Relaxed point defects in ZrGe2O6 (P42/mnm)

Each is one defect in a periodic cell, named by the atoms that it adds and removes. Nearby atoms may have rearranged, and its site needn't be the most stable one. Unless it was free, the lattice is the bulk crystal's, which may come from another functional.

Ge in place of one O atom (Ge21O59Zr10, charge -4), loosely relaxed in r2SCAN:
90
Lattice="4.5836 0 -8.9835 9.1671 4.5836 0 4.5836 -9.1671 0" pbc="T T T"
O 12.308 -6.155 -8.96
Zr 13.701 4.541 -8.979
Zr 13.622 -4.581 -8.859
O 10.628 -3.132 -8.944
O 10.684 1.301 -8.883
O 9.963 -5.791 -7.827
O 5.504 -1.179 -7.705
O 8.201 -8.079 -7.596
Ge 15.918 -2.298 -7.593
Ge 11.453 -7.216 -7.507
Ge 6.871 -2.311 -7.488
Ge 11.471 -2.22 -7.493
Ge 11.401 2.266 -7.496
O 14.523 -5.643 -7.371
O 10.108 -0.957 -7.407
O 14.647 -0.916 -7.425
O 12.915 1.009 -7.378
O 12.725 -3.613 -7.31
O 8.274 -3.514 -7.347
O 8.521 0.903 -7.345
O 15.047 -3.358 -6.296
O 12.276 3.324 -6.277
O 12.436 -1.273 -6.164
O 7.55 -6.143 -6.075
O 7.756 -1.284 -6.1
Ge 9.434 -6.285 -6.038
O 6.023 -3.211 -6.013
O 10.642 -3.032 -5.983
Ge 4.586 0.026 -5.97
Ge 9.363 0.028 -5.974
Ge 13.842 0.056 -6.018
O 10.693 1.354 -5.996
Ge 13.725 -4.664 -5.924
O 12.352 -5.786 -5.797
Ge 9.149 -4.019 -5.81
Zr 6.53 -7.179 -4.527
O 5.404 -5.458 -4.503
O 13.304 -3.473 -4.462
O 10.077 -0.878 -4.495
O 12.88 0.686 -4.505
O 8.478 0.832 -4.527
Zr 11.78 2.447 -4.487
O 10.203 3.867 -4.481
O 8.111 -8.448 -4.404
Zr 11.737 -2.117 -4.431
Zr 6.712 -1.816 -4.429
O 4.678 -1.515 -4.35
O 8.297 -3.475 -4.323
Zr 6.906 2.26 -4.298
O 9.992 -5.577 -3.97
O 6.077 0.385 -3.835
O 12.511 -5.746 -3.079
O 7.643 -5.915 -2.963
Ge 4.701 -4.533 -2.997
O 10.606 -3.176 -2.963
Ge 4.514 -0.121 -3.037
Ge 9.307 0.017 -3.025
O 10.666 1.349 -2.991
Ge 13.84 -4.606 -2.95
Ge 9.03 -4.531 -2.908
O 6.035 -3.227 -2.944
O 7.845 -1.349 -2.83
O 12.458 -1.288 -2.775
O 6 -7.883 -2.723
O 3.022 -1.206 -2.67
O 3.98 1.1 -1.75
O 3.744 -3.564 -1.705
O 8.419 0.936 -1.711
O 5.513 -5.493 -1.567
O 12.858 -3.6 -1.587
O 5.505 -0.987 -1.579
O 10.115 -0.95 -1.622
O 9.971 3.487 -1.565
Ge 6.924 -6.817 -1.512
O 9.941 -5.356 -1.467
O 8.166 -3.621 -1.539
Ge 2.228 -2.353 -1.489
Ge 6.852 -2.295 -1.489
Ge 11.422 -2.316 -1.52
Ge 6.614 2.319 -1.52
O 6.36 -8.067 -0.215
O 10.531 -3.129 -0.062
Zr 4.457 0.035 -0.075
Zr 9.07 0.095 -0.066
O 7.553 3.139 -0.054
Zr 4.469 -4.53 -0.014
O 3.156 -1.533 -0.011
O 7.71 -1.451 -0.015
O 12.145 -1.377 -0.045
O 10.798 1.25 -0.026

Ge in place of one O atom (Ge21O59Zr10, charge +3, atomic moments summing to 0.8 μB), loosely relaxed in r2SCAN:
90
Lattice="4.5836 0 -8.9835 9.1671 4.5836 0 4.5836 -9.1671 0" pbc="T T T"
O 7.713 -6.046 -8.955
O 10.658 -3.134 -8.964
O 7.661 -1.41 -8.962
O 15.163 1.554 -8.953
O 12.288 3.099 -8.954
Ge 11.768 -7.006 -7.603
Ge 6.88 -2.272 -7.463
Ge 11.53 -2.284 -7.488
Ge 15.938 -2.246 -7.53
Ge 11.401 2.231 -7.505
O 14.682 -5.54 -7.405
O 12.847 -3.656 -7.381
O 8.209 -3.608 -7.39
O 10.147 -0.978 -7.358
O 14.71 -0.879 -7.378
O 8.328 0.794 -7.409
O 12.8 0.918 -7.385
O 8.362 -8.151 -7.343
O 9.964 -5.431 -7.275
O 5.529 -0.835 -7.258
Ge 9.54 -7.008 -6.338
O 7.902 -6.042 -6.086
O 12.445 -5.961 -6.142
O 5.909 -3.182 -6.091
O 15.148 -3.243 -6.146
O 10.594 -3.142 -6.065
O 7.837 -1.397 -6.055
O 12.445 -1.358 -6.108
O 10.504 1.312 -6.119
O 12.261 3.105 -6.066
Ge 13.79 -4.596 -6.011
Ge 9.193 -4.28 -5.972
Ge 9.202 -0.077 -5.983
Ge 13.733 0.035 -5.996
Ge 4.401 -0.331 -5.881
O 10.035 -5.397 -4.581
O 8.235 -8.419 -4.511
Zr 6.768 -6.905 -4.462
O 5.422 -5.389 -4.512
O 8.342 -3.741 -4.46
O 12.978 -3.735 -4.499
Zr 6.846 -2.312 -4.462
Zr 11.562 -2.219 -4.454
O 5.41 -0.837 -4.457
O 10.049 -0.795 -4.459
O 8.332 0.808 -4.518
O 12.909 0.818 -4.471
O 9.95 3.701 -4.486
Zr 11.676 -6.742 -4.403
Zr 11.308 2.128 -4.421
Ge 4.607 -4.564 -2.983
Ge 9.207 -4.617 -3.008
Ge 13.776 -4.548 -2.988
Ge 9.143 -0.061 -2.97
Ge 4.563 0.018 -2.994
O 5.941 1.393 -2.973
O 5.959 -7.826 -2.878
O 7.851 -5.986 -2.947
O 5.956 -3.251 -2.869
O 10.575 -3.246 -2.922
O 3.205 -1.394 -2.926
O 7.829 -1.392 -2.898
O 12.41 -5.901 -2.812
O 12.433 -1.339 -2.833
O 10.484 1.312 -2.786
O 5.554 -0.969 -1.679
O 5.559 -5.523 -1.613
O 10.115 -5.528 -1.613
O 8.26 -3.68 -1.63
O 3.656 -3.63 -1.566
O 12.854 -3.648 -1.569
O 10.101 -0.972 -1.571
O 3.695 0.899 -1.586
O 8.186 0.913 -1.62
O 10.116 3.646 -1.646
Ge 6.933 -6.903 -1.527
Ge 2.317 -2.276 -1.48
Ge 6.923 -2.333 -1.497
Ge 11.48 -2.312 -1.492
Ge 6.83 2.266 -1.482
O 6.087 -7.742 -0.072
O 7.761 -6.055 -0.061
Zr 4.61 -4.603 -0.049
Zr 9.186 -4.561 -0.016
O 10.664 -3.146 -0.007
O 7.722 -1.461 -0.017
Zr 4.715 -0.17 -0.042
Zr 0.083 -0.096 -0.045
Zr 9.164 0.051 -0.023
O 6.018 1.435 -0.017

Ge in place of one O atom (Ge21O59Zr10, charge +1, atomic moments summing to 0.8 μB), loosely relaxed in r2SCAN:
90
Lattice="4.5836 0 -8.9835 9.1671 4.5836 0 4.5836 -9.1671 0" pbc="T T T"
O 10.623 -3.106 -8.967
O 12.267 3.112 -8.98
O 8.308 -7.892 -7.704
Ge 11.696 -7.029 -7.571
Ge 15.952 -2.2 -7.575
Ge 6.86 -2.284 -7.488
Ge 11.507 -2.287 -7.486
Ge 11.425 2.237 -7.504
O 14.708 -5.524 -7.404
O 8.173 -3.616 -7.366
O 12.841 -3.634 -7.391
O 5.541 -0.938 -7.38
O 14.685 -0.871 -7.353
O 8.359 0.832 -7.404
O 12.795 0.913 -7.399
O 9.904 -5.436 -7.295
O 10.151 -0.956 -7.348
Ge 9.566 -7.194 -6.424
O 15.168 -3.235 -6.185
O 7.898 -6.044 -6.062
O 12.484 -5.91 -6.122
O 5.894 -3.184 -6.081
O 10.547 -3.162 -6.086
O 7.817 -1.37 -6.077
O 12.419 -1.354 -6.096
O 10.519 1.344 -6.078
O 12.329 3.153 -6.103
Ge 13.791 -4.569 -6.008
Ge 9.15 -4.368 -5.962
Ge 9.205 -0.042 -5.977
Ge 13.722 0.038 -5.981
Ge 4.508 -0.262 -5.82
Zr 6.779 -6.952 -4.472
Zr 11.576 -6.742 -4.481
O 5.411 -5.398 -4.503
O 10.037 -5.317 -4.516
O 8.305 -3.742 -4.458
O 12.96 -3.714 -4.506
Zr 6.861 -2.289 -4.481
Zr 11.5 -2.247 -4.473
O 9.997 -0.816 -4.475
O 8.27 0.801 -4.533
O 12.908 0.841 -4.478
O 10.01 3.794 -4.483
O 5.379 -0.891 -4.354
Zr 11.4 2.268 -4.431
O 8.12 -8.477 -4.31
Ge 4.598 -4.567 -2.993
Ge 9.172 -4.598 -2.992
Ge 13.744 -4.536 -2.983
Ge 9.115 -0.014 -3.002
O 5.897 -7.776 -2.86
O 7.82 -5.969 -2.933
O 12.38 -5.908 -2.872
O 5.956 -3.249 -2.875
O 10.526 -3.214 -2.912
O 7.808 -1.38 -2.892
O 12.409 -1.337 -2.882
Ge 4.555 0.033 -2.931
O 10.463 1.344 -2.881
O 5.928 1.395 -2.95
O 3.208 -1.403 -2.844
O 10.073 3.635 -1.653
O 5.53 -5.506 -1.596
O 10.099 -5.517 -1.61
O 8.233 -3.681 -1.607
O 3.64 -3.643 -1.605
O 12.795 -3.638 -1.595
O 5.561 -0.955 -1.636
O 10.06 -0.93 -1.641
O 8.188 0.93 -1.613
Ge 6.909 -6.885 -1.521
Ge 2.28 -2.304 -1.492
Ge 6.903 -2.328 -1.502
Ge 11.447 -2.273 -1.522
O 3.695 0.926 -1.535
Ge 6.835 2.275 -1.499
O 6.11 -7.791 -0.14
O 2.978 -5.87 -0.06
O 7.713 -6.034 -0.019
Zr 4.582 -4.58 -0.035
Zr 9.195 -4.584 -0.002
O 10.578 -3.066 -0.044
O 3.109 -1.47 -0.003
O 7.719 -1.471 -0.014
Zr 4.679 -0.15 -0.019
Zr 0.055 -0.063 -0.031
Zr 9.176 0.006 -0.033
O 6.021 1.441 -0.013
O 10.595 1.487 -0.011

Ge in place of one O atom (Ge21O59Zr10, charge +5, atomic moments summing to 0.7 μB), loosely relaxed in r2SCAN:
90
Lattice="4.5836 0 -8.9835 9.1671 4.5836 0 4.5836 -9.1671 0" pbc="T T T"
Zr 9.13 -9.054 -8.961
O 10.64 -3.142 -8.962
O 15.304 -3.131 -8.971
O 7.745 -6.087 -8.925
O 12.215 3.201 -8.938
O 5.717 -1.087 -7.662
Ge 11.632 -6.745 -7.645
Ge 7.02 -2.398 -7.584
Ge 11.473 -2.234 -7.503
Ge 15.836 -2.076 -7.531
Ge 11.308 2.28 -7.523
O 14.58 -5.532 -7.421
O 8.234 -3.785 -7.353
O 12.85 -3.584 -7.376
O 10.081 -0.934 -7.399
O 8.095 0.924 -7.368
O 12.75 0.988 -7.399
O 10.038 -5.696 -7.306
O 14.657 -0.751 -7.35
O 8.844 -8.514 -6.938
O 12.318 -5.882 -6.164
O 15.216 -3.272 -6.244
O 7.841 -1.431 -6.157
Ge 4.786 -1.104 -6.155
O 7.842 -6.134 -6.077
Ge 13.755 -4.554 -6.054
O 10.626 -3.226 -6.094
O 5.72 -2.932 -6.056
O 12.365 -1.306 -6.117
O 10.431 1.343 -6.12
O 12.239 3.119 -6.093
Ge 9.302 -4.452 -6.01
Ge 9.168 -0.046 -6.015
Ge 13.62 0.097 -5.996
Ge 9.223 -7.292 -5.657
O 9.963 -5.594 -4.612
O 5.391 -5.274 -4.56
Zr 6.46 -6.96 -4.451
O 8.402 -3.791 -4.538
O 13.261 -3.501 -4.51
Zr 11.528 -2.236 -4.459
O 9.972 -0.868 -4.486
O 5.464 -0.753 -4.544
O 8.301 0.744 -4.522
O 12.822 0.861 -4.484
O 9.667 3.561 -4.477
O 8.271 -8.144 -4.366
Zr 7.055 -2.248 -4.439
Zr 11.295 2.228 -4.433
Zr 7.259 2.435 -4.382
O 7.712 -5.923 -3.007
Ge 9.113 -4.655 -3.009
Ge 4.583 -4.48 -3.017
O 10.568 -3.302 -2.955
O 3.162 -1.297 -2.965
Ge 9.188 -0.053 -2.97
Ge 4.583 0.094 -3.011
O 5.997 1.438 -2.983
Ge 13.778 -4.558 -2.918
O 5.946 -3.167 -2.941
O 12.376 -1.299 -2.873
O 6.007 -7.916 -2.786
O 12.33 -5.766 -2.758
O 7.795 -1.314 -2.842
O 10.501 1.313 -2.833
O 5.509 -5.52 -1.689
O 8.219 -3.615 -1.683
O 5.495 -0.888 -1.652
O 8.219 1.02 -1.664
O 10.008 -5.526 -1.604
O 3.694 -3.635 -1.609
O 12.866 -3.563 -1.601
O 10.066 -0.982 -1.557
O 3.702 1.004 -1.587
Ge 6.942 -6.835 -1.547
Ge 2.313 -2.285 -1.503
Ge 6.822 -2.27 -1.491
Ge 11.452 -2.269 -1.526
Ge 6.784 2.338 -1.472
O 10.072 3.642 -1.509
O 7.7 -5.902 -0.103
Zr 4.642 -4.646 -0.081
Zr 9.139 -4.417 -0.06
O 3.244 -1.567 -0.06
Zr 9.059 0.147 -0.057
O 6.073 -7.619 -0.009
O 7.706 -1.45 -0.021
Zr 4.56 -0.024 -0.027
O 10.741 1.339 -0.04
O 6.029 1.436 -0.03

Ge in place of one O atom (Ge21O59Zr10, charge -1, atomic moments summing to 0.8 μB), loosely relaxed in r2SCAN:
90
Lattice="4.5836 0 -8.9835 9.1671 4.5836 0 4.5836 -9.1671 0" pbc="T T T"
O 12.284 -6.009 -8.971
Zr 13.81 -4.559 -8.967
O 12.268 -1.448 -8.972
O 15.239 1.395 -8.956
O 10.591 -3.066 -8.941
O 7.67 -1.473 -8.945
O 10.697 1.285 -8.878
O 8.354 -7.851 -7.698
Ge 15.97 -2.17 -7.568
Ge 11.722 -7.015 -7.521
Ge 11.492 -2.292 -7.452
O 5.475 -1.032 -7.459
Ge 11.392 2.235 -7.489
O 14.558 -5.619 -7.401
O 12.794 -3.646 -7.379
Ge 6.853 -2.299 -7.443
O 14.684 -0.873 -7.372
O 8.436 0.903 -7.383
O 8.219 -3.555 -7.325
O 10.106 -0.972 -7.308
O 12.876 0.988 -7.346
O 9.865 -5.395 -7.241
Ge 9.56 -7.14 -6.416
O 15.178 -3.287 -6.288
O 12.215 3.326 -6.274
O 12.418 -1.326 -6.124
O 7.73 -1.24 -6.058
O 7.843 -6.054 -6.018
O 12.395 -5.915 -5.968
Ge 13.744 -4.634 -5.991
O 5.979 -3.215 -6.024
O 10.574 -3.178 -6.016
Ge 13.787 0.045 -5.972
O 10.626 1.363 -5.997
Ge 9.117 -4.328 -5.89
Ge 9.285 0.049 -5.935
Ge 4.531 -0.273 -5.85
Zr 6.641 -7.068 -4.519
O 5.423 -5.415 -4.49
O 9.927 -5.333 -4.463
O 8.24 -3.598 -4.452
O 13.23 -3.503 -4.543
Zr 11.58 -2.231 -4.455
O 4.752 -1.48 -4.456
O 10.03 -0.853 -4.479
O 12.868 0.733 -4.472
O 8.434 0.896 -4.497
Zr 11.688 2.435 -4.458
O 10.112 3.818 -4.515
Zr 6.786 -2.014 -4.429
O 3.421 0.588 -4.356
Zr 6.892 2.308 -4.271
O 5.955 0.544 -3.845
O 12.45 -5.663 -3.074
O 7.738 -5.963 -2.973
Ge 4.635 -4.556 -2.975
Ge 9.048 -4.521 -3.008
Ge 13.818 -4.538 -3.01
Ge 4.474 -0.076 -2.992
Ge 9.28 0.025 -3.003
O 5.979 -3.239 -2.895
O 10.539 -3.175 -2.936
O 12.435 -1.311 -2.851
O 10.626 1.362 -2.946
O 5.987 -7.836 -2.776
O 7.854 -1.355 -2.849
O 3.104 -1.317 -2.67
O 5.544 -0.972 -1.655
O 8.386 0.938 -1.666
O 5.534 -5.507 -1.559
O 9.947 -5.375 -1.637
O 3.693 -3.611 -1.588
O 8.182 -3.632 -1.573
O 12.845 -3.573 -1.589
O 10.12 -0.924 -1.6
O 3.883 1.019 -1.597
O 10.007 3.566 -1.607
Ge 6.963 -6.866 -1.505
Ge 2.228 -2.359 -1.452
Ge 6.896 -2.317 -1.488
Ge 11.459 -2.256 -1.523
Ge 6.721 2.24 -1.508
O 6.211 -7.872 -0.143
O 3.013 -5.863 -0.042
Zr 4.585 -4.567 -0.007
O 10.625 -3.067 -0.041
Zr 4.658 -0.178 -0.016
Zr 9.076 0.066 -0.025
O 7.551 3.162 -0.035
Zr 9.168 4.54 -0.049

Ge in place of one O atom (Ge21O59Zr10, charge -3, atomic moments summing to 0.8 μB), loosely relaxed in r2SCAN:
90
Lattice="4.5836 0 -8.9835 9.1671 4.5836 0 4.5836 -9.1671 0" pbc="T T T"
Zr 13.709 4.553 -8.975
Zr 13.675 -4.496 -8.876
O 10.608 -3.109 -8.943
O 10.61 1.345 -8.87
O 10.088 -5.743 -7.845
O 5.504 -1.182 -7.713
O 8.234 -8.081 -7.566
Ge 15.957 -2.294 -7.577
Ge 11.546 -6.963 -7.539
Ge 6.865 -2.321 -7.484
Ge 11.453 -2.204 -7.501
Ge 11.393 2.27 -7.49
O 14.521 -5.622 -7.381
O 10.085 -0.913 -7.42
O 14.681 -0.915 -7.421
O 12.897 0.997 -7.392
O 12.698 -3.639 -7.311
O 8.264 -3.541 -7.348
O 8.377 0.923 -7.291
O 15.043 -3.344 -6.302
O 12.275 3.312 -6.267
O 12.438 -1.281 -6.184
O 7.605 -6.158 -6.053
O 7.766 -1.31 -6.094
Ge 9.48 -6.274 -6.017
O 6.011 -3.209 -6.014
O 10.625 -3.001 -5.998
Ge 4.594 -0.038 -5.96
Ge 9.333 0.032 -5.97
Ge 13.841 0.047 -6.026
O 10.656 1.364 -6.003
O 12.319 -5.881 -5.912
Ge 13.706 -4.677 -5.946
Ge 9.154 -4.01 -5.823
Zr 6.543 -7.196 -4.53
O 5.41 -5.47 -4.514
O 13.264 -3.509 -4.488
O 10.074 -0.874 -4.497
O 12.872 0.664 -4.512
O 8.468 0.816 -4.514
Zr 11.766 2.422 -4.48
O 10.191 3.862 -4.502
O 8.141 -8.441 -4.407
Zr 11.735 -2.102 -4.441
Zr 6.704 -1.826 -4.425
O 8.298 -3.501 -4.332
O 4.664 -1.53 -4.333
Zr 6.914 2.202 -4.216
O 9.95 -5.663 -3.995
O 6.078 0.357 -3.787
O 12.52 -5.741 -3.124
O 7.636 -5.915 -2.964
Ge 13.842 -4.604 -2.959
Ge 4.715 -4.543 -3.007
O 10.617 -3.191 -2.983
Ge 4.5 -0.139 -3.016
Ge 9.307 -0.007 -3.012
O 10.657 1.34 -2.982
Ge 9.02 -4.551 -2.922
O 6.034 -3.225 -2.942
O 7.847 -1.361 -2.828
O 12.479 -1.301 -2.78
O 5.999 -7.884 -2.72
O 3.001 -1.21 -2.673
O 3.752 -3.573 -1.71
O 8.415 0.919 -1.702
O 3.946 1.096 -1.743
O 5.523 -5.491 -1.564
O 12.865 -3.612 -1.597
O 10.135 -0.967 -1.619
O 9.971 3.501 -1.562
Ge 6.923 -6.809 -1.513
O 9.946 -5.346 -1.488
O 8.164 -3.616 -1.547
Ge 2.216 -2.354 -1.487
Ge 6.841 -2.283 -1.486
Ge 11.451 -2.32 -1.536
O 5.477 -0.974 -1.545
Ge 6.584 2.32 -1.479
O 6.368 -7.997 -0.131
O 10.584 -3.117 -0.064
Zr 9.089 0.08 -0.064
O 7.798 -6.115 -0.014
O 3.026 -5.973 -0.036
Zr 4.465 -4.513 -0.032
O 3.149 -1.543 -0.008
O 7.718 -1.459 -0.013
Zr 4.394 0.058 -0.046
O 10.807 1.24 -0.026
O 7.544 3.146 -0.042

Ge in place of one Zr atom (Ge21O60Zr9, charge -1, atomic moments summing to 0.9 μB), relaxed in r2SCAN:
90
Lattice="4.5836 0 -8.9835 9.1671 4.5836 0 4.5836 -9.1671 0" pbc="T T T"
Zr 13.731 -4.623 -8.973
O 8.277 -8.279 -7.51
Ge 11.411 -6.911 -7.5
Ge 6.865 -2.253 -7.509
Ge 11.463 -2.293 -7.489
Ge 16.055 -2.333 -7.506
O 5.48 -0.889 -7.513
Ge 11.521 2.333 -7.497
O 10.091 -5.516 -7.403
O 14.689 -5.516 -7.373
O 12.82 -3.654 -7.373
O 8.234 -3.64 -7.356
O 10.108 -0.928 -7.389
O 14.692 -0.94 -7.357
O 8.243 0.937 -7.39
O 12.84 0.937 -7.402
O 7.833 -5.974 -6.112
O 12.382 -5.946 -6.099
O 15.136 -3.254 -6.089
O 5.924 -3.188 -6.106
O 10.532 -3.23 -6.088
O 12.394 -1.357 -6.093
O 7.793 -1.328 -6.1
Ge 4.586 -0.002 -6.056
O 5.94 1.35 -6.099
O 10.546 1.363 -6.109
O 12.408 3.23 -6.085
Ge 9.176 -4.589 -5.996
Ge 13.749 -4.594 -5.967
Ge 9.179 0.01 -5.999
Ge 13.75 0.009 -5.995
O 8.356 -8.327 -4.528
Zr 6.903 -6.862 -4.499
O 5.427 -5.401 -4.5
O 9.989 -5.425 -4.494
O 8.337 -3.764 -4.494
O 12.925 -3.76 -4.464
Zr 6.875 -2.291 -4.502
Zr 11.467 -2.292 -4.487
O 5.417 -0.824 -4.524
O 10.004 -0.82 -4.494
O 8.353 0.841 -4.494
O 12.915 0.817 -4.489
Zr 6.879 2.291 -4.494
Zr 11.439 2.277 -4.49
O 9.986 3.743 -4.461
Ge 4.592 -4.594 -2.994
Ge 9.162 -4.594 -2.99
Ge 4.592 0.009 -3.021
Ge 9.166 0.005 -2.993
O 5.934 -7.814 -2.903
O 7.795 -5.947 -2.88
O 12.401 -5.934 -2.89
Ge 13.756 -4.582 -2.933
O 10.548 -3.256 -2.889
O 5.947 -3.227 -2.896
O 7.809 -1.354 -2.9
O 12.418 -1.396 -2.882
O 3.206 -1.33 -2.9
O 5.96 1.362 -2.889
O 10.509 1.389 -2.877
O 5.502 -5.52 -1.586
O 10.098 -5.52 -1.599
O 8.234 -3.656 -1.6
O 3.649 -3.644 -1.632
O 5.521 -0.93 -1.616
O 10.107 -0.944 -1.632
O 3.653 0.932 -1.615
O 8.251 0.933 -1.587
Ge 6.821 -6.916 -1.492
O 12.861 -3.695 -1.476
Ge 2.286 -2.251 -1.483
Ge 6.878 -2.291 -1.5
Ge 11.476 -2.331 -1.479
Ge 6.93 2.329 -1.489
O 10.064 3.695 -1.478
O 5.966 -7.796 -0.004
O 7.665 -6.097 -0.004
O 3.083 -6.022 -0.001
Zr 4.537 -4.547 -0.002
O 6.046 -3.122 -0.002
O 10.587 -3.121 -0.002
O 3.171 -1.463 -0.004
O 7.712 -1.462 -0.003
Ge 0.004 0 -0.003
Zr 4.61 0.04 -0.016
Zr 9.22 -0.036 -0.003
O 10.675 1.438 -0.005
O 6.094 1.513 -0.001
O 7.792 3.212 -0.001
